Relaxed surfaces of Ag3Ga2As3O12 (Ia-3d)

Miller indices refer to the conventional cell with roughly a = 12.3 Å. A slab's termination, or an adsorbate's site, needn't be the most stable one. Unless it was free, the lattice is the bulk crystal's, which may come from another functional.

A (100) slab (24 Ag, 24 As, 16 Ga and 96 O atoms), relaxed in r2SCAN with the first 76 atoms held:
160
Lattice="12.3425 0 0 0 12.3425 0 0 0 28.8222" pbc="T T F"
O 3.634 2.583 11.637
O 8.708 3.589 11.637
O 2.537 8.754 11.637
O 9.806 9.76 11.637
O 1.854 0.503 12.319
O 10.488 5.668 12.319
O 4.317 6.674 12.319
O 8.026 11.84 12.319
O 11.794 1.854 12.365
O 0.549 4.317 12.365
O 6.72 8.026 12.365
O 5.622 10.488 12.365
Ga 0 0 12.868
Ga 6.171 0 12.868
As 3.086 1.543 12.868
Ag 9.257 1.543 12.868
Ag 3.086 4.628 12.868
As 9.257 4.628 12.868
Ga 0 6.171 12.868
Ga 6.171 6.171 12.868
As 3.086 7.714 12.868
Ag 9.257 7.714 12.868
Ag 3.086 10.8 12.868
As 9.257 10.8 12.868
O 4.317 0.503 13.417
O 6.72 1.854 13.371
O 5.622 4.317 13.371
O 8.026 5.668 13.417
O 1.854 6.674 13.417
O 11.794 8.026 13.371
O 0.549 10.488 13.371
O 10.488 11.84 13.417
O 2.537 2.583 14.1
O 9.806 3.589 14.1
O 3.634 8.754 14.1
O 8.708 9.76 14.1
Ag 0 3.086 14.411
As 6.171 3.086 14.411
As 0 9.257 14.411
Ag 6.171 9.257 14.411
O 0.503 0.549 14.723
O 11.84 5.622 14.723
O 5.668 6.72 14.723
O 6.674 11.794 14.723
O 8.754 1.231 15.405
O 3.589 4.94 15.405
O 9.76 7.403 15.405
O 2.583 11.111 15.405
O 4.94 2.537 15.451
O 7.403 3.634 15.451
O 1.231 8.708 15.451
O 11.111 9.806 15.451
As 1.543 0 15.954
Ag 4.628 0 15.954
As 7.714 0 15.954
Ag 10.8 0 15.954
Ga 3.086 3.086 15.954
Ga 9.257 3.086 15.954
Ag 1.543 6.171 15.954
As 4.628 6.171 15.954
Ag 7.714 6.171 15.954
As 10.8 6.171 15.954
Ga 3.086 9.257 15.954
Ga 9.257 9.257 15.954
O 2.583 1.231 16.503
O 11.111 2.537 16.457
O 1.231 3.634 16.457
O 9.76 4.94 16.503
O 3.589 7.403 16.503
O 7.403 8.708 16.457
O 4.94 9.806 16.457
O 8.754 11.111 16.503
O 6.674 0.549 17.185
O 5.668 5.622 17.185
O 11.84 6.72 17.185
O 0.503 11.794 17.185
O 0.173 7.781 7.519
O 12.17 10.733 7.519
Ag 0 3.086 8.062
As 0 9.257 8.2
O 6.773 6.306 8.342
O 5.57 12.207 8.342
O 11.655 0.976 8.475
O 0.687 5.195 8.475
Ag 4.748 6.391 8.815
Ag 7.595 12.123 8.815
Ag 10.933 6.443 8.925
Ag 1.41 12.071 8.925
O 3.912 1.839 9.025
O 8.431 4.332 9.025
O 2.73 7.146 9.136
O 9.613 11.368 9.136
O 10.932 8.909 9.309
O 1.411 9.605 9.309
As 4.656 0.354 9.636
As 7.687 5.817 9.636
As 10.732 0.248 9.651
As 1.611 5.923 9.651
Ga 3.013 8.877 9.864
Ga 9.33 9.637 9.864
Ga 2.885 2.948 9.997
Ga 9.458 3.223 9.997
O 8.926 6.879 10.049
O 3.416 11.635 10.049
O 9.505 1.396 10.115
O 2.837 4.775 10.115
O 4.898 8.859 10.181
O 7.445 9.655 10.181
O 1.139 2.436 10.281
O 11.203 3.736 10.281
O 0.671 6.585 10.905
O 11.671 11.929 10.905
O 5.712 0.753 10.973
O 6.631 5.418 10.973
Ag 6.171 3.086 11.077
Ag 0 9.257 11.26
As 6.171 9.257 11.254
As 0 3.086 11.35
As 0 3.086 17.5
As 6.171 9.257 17.526
Ag 6.171 3.086 17.593
Ag 0 9.257 17.677
O 8.831 2.333 17.835
O 3.512 3.838 17.835
O 9.87 8.677 17.853
O 2.473 9.837 17.853
O 0.679 1.95 18.533
O 11.664 4.222 18.533
O 5.729 8.013 18.622
O 6.613 10.5 18.622
O 8.124 6.456 18.732
O 4.218 12.057 18.732
O 10.698 0.12 18.803
O 1.644 6.052 18.803
Ga 6.362 0.102 18.945
Ga 0.214 0.231 18.853
Ga 12.128 5.94 18.853
Ga 5.98 6.069 18.945
As 9.449 1.403 19.137
As 2.894 4.768 19.137
As 9.297 7.625 19.13
As 3.046 10.889 19.13
O 8.203 0.275 19.56
O 5.795 1.741 19.587
O 6.547 4.43 19.587
O 4.14 5.897 19.56
Ag 2.99 7.895 19.574
Ag 9.353 10.619 19.574
O 10.714 6.783 19.721
O 1.629 11.73 19.721
Ag 3.328 1.842 20.025
Ag 9.015 4.329 20.025
O 10.176 2.335 20.264
O 2.166 3.836 20.264
O 8.687 8.627 20.329
O 3.655 9.887 20.329
As 6.171 3.086 20.746
Ag 6.171 9.257 20.66
O 7.622 2.877 21.467
O 4.721 3.294 21.467

A (110) slab (24 Ag, 24 As, 16 Ga and 96 O atoms), relaxed in r2SCAN with the first 88 atoms held:
160
Lattice="10.689 0 0 -3.563 10.0776 0 0 0 31.855" pbc="T T F"
O 7.23 3.954 11.531
O 5.241 6.123 11.531
Ga 0 0 11.564
Ga 5.344 0 11.564
O 1.885 3.954 11.596
Ga -1.781 5.039 11.564
Ga 3.563 5.039 11.564
O -0.104 6.123 11.596
O 6.442 1.495 12.308
O 6.029 8.582 12.308
O 9.592 1.392 12.487
O 4.607 3.628 12.519
O 7.863 6.449 12.519
O 2.879 8.686 12.487
Ag 2.672 1.89 12.655
As 6.235 3.149 12.655
As 6.235 6.928 12.655
Ag -0.891 8.188 12.655
O 4.247 0.104 13.231
O -2.466 9.974 13.231
O -1.318 4.095 13.263
O 3.1 5.982 13.263
Ag 8.017 0 13.746
As -0.891 2.519 13.746
Ag 0.891 5.039 13.746
As 2.672 7.558 13.746
O 0.737 2.642 14.228
O 1.044 7.436 14.228
O 6.663 3.519 14.261
O 5.808 6.558 14.261
As 4.454 0.63 14.837
Ag 4.454 4.409 14.837
Ag 8.017 5.669 14.837
As -2.672 9.448 14.837
O 8.804 1.949 15.004
O 3.459 2.005 14.972
O -1.678 8.072 14.972
O 3.667 8.129 15.004
O 6.082 0.987 15.184
O 6.389 9.091 15.184
Ga 1.781 2.519 15.927
Ga 7.126 2.519 15.927
O 2.245 4.463 15.895
O -0.463 5.615 15.895
Ga 0 7.558 15.927
Ga 5.344 7.558 15.927
O 1.318 0.576 15.96
O 0.463 9.502 15.96
O 8.17 4.052 16.671
O 4.3 6.025 16.671
O 0.104 3.034 16.883
O 5.448 3.09 16.851
O 1.678 7.044 16.883
O 7.022 6.988 16.851
Ag 9.798 0.63 17.018
As -0.891 4.409 17.018
As 2.672 5.669 17.018
Ag 2.672 9.448 17.018
O 7.589 1.52 17.594
O 2.826 2.397 17.627
O -1.044 7.68 17.627
O 4.881 8.558 17.594
Ag 2.672 0 18.109
As 4.454 2.519 18.109
Ag 6.235 5.039 18.109
As -2.672 7.558 18.109
O 4.881 0.944 18.592
O -0.684 4.935 18.624
O 2.466 5.142 18.624
O -3.1 9.134 18.592
As 8.017 1.89 19.2
Ag 0.891 3.149 19.2
Ag 0.891 6.928 19.2
As 4.454 8.188 19.2
O 9.645 1.411 19.336
O 2.826 8.667 19.336
O 4.66 3.647 19.368
O 7.81 6.431 19.368
O 7.81 3.544 19.547
O 4.66 6.534 19.547
Ga 0 0 20.291
Ga 5.344 0 20.291
O 1.678 1.085 20.259
O 7.022 1.085 20.324
Ga -1.781 5.039 20.291
Ga 3.563 5.039 20.291
O 0.104 8.993 20.259
O 5.448 8.993 20.324
O 7.103 2.369 6.26
O 9.53 0.758 6.486
O 4.694 4.718 6.931
As 8.194 1.43 7.183
Ga 6.12 3.589 7.335
Ag 2.741 4.374 7.731
O 7.182 5.058 7.705
Ag 5.586 6.383 7.707
Ag 0.746 1.281 7.831
O 1.478 9.639 7.784
O 3.772 8.118 8.035
O -1.505 8.589 8.235
O 2.995 1.958 8.312
Ag -1.515 4.576 8.34
As 3.143 9.652 8.292
O 8.707 2.402 8.47
Ga 0.264 8.637 8.645
O 5.717 2.366 8.692
O 6.571 7.968 8.697
O 0.573 6.76 8.799
O 0.908 3.847 8.865
As 4.172 2.366 9.426
As -2.587 7.834 9.351
O -2.102 6.29 9.832
O 3.983 3.985 9.941
O 3.117 9.926 10.021
Ag 4.583 7.969 10.253
As 0.774 3.261 10.44
Ag 8.15 1.718 10.528
As 0.97 6.784 10.451
O 0.816 1.537 10.55
O 2.585 6.407 10.602
O 0.735 8.539 10.584
O 4.147 1.197 10.672
O -0.866 3.651 10.709
O -2.466 8.891 10.682
O -2.647 8.69 21.146
O -0.684 3.852 21.173
O 2.365 6.236 21.183
O 4.366 1.368 21.253
O 2.517 3.5 21.271
O -0.966 6.575 21.305
Ag 6.368 6.757 21.327
As 2.751 1.745 21.404
As -1.007 8.3 21.415
Ag 6.364 2.931 21.602
O 4.899 4.887 21.834
O 2.202 9.024 21.914
O -0.32 1.251 22.023
As 2.39 7.404 22.429
As -0.805 2.795 22.504
O -0.874 8.886 22.99
O 2.354 1.721 23.056
O 8.353 2.93 23.158
Ga 2.045 3.598 23.21
O 3.936 7.405 23.163
O 6.925 7.441 23.385
O 1.213 6.997 23.543
Ag -3.297 9.615 23.515
O 0.277 3.55 23.62
As 4.925 4.613 23.563
O 5.554 3.079 23.82
Ag -1.036 6.32 24.024
Ag 7.367 1.345 24.148
O 3.26 4.6 24.071
Ag 0.96 9.413 24.124
O 8.964 0.019 24.15
Ga 4.339 8.628 24.52
As 6.412 6.469 24.672
O 2.913 9.757 24.924
O 7.749 5.797 25.369
O 5.321 7.408 25.595
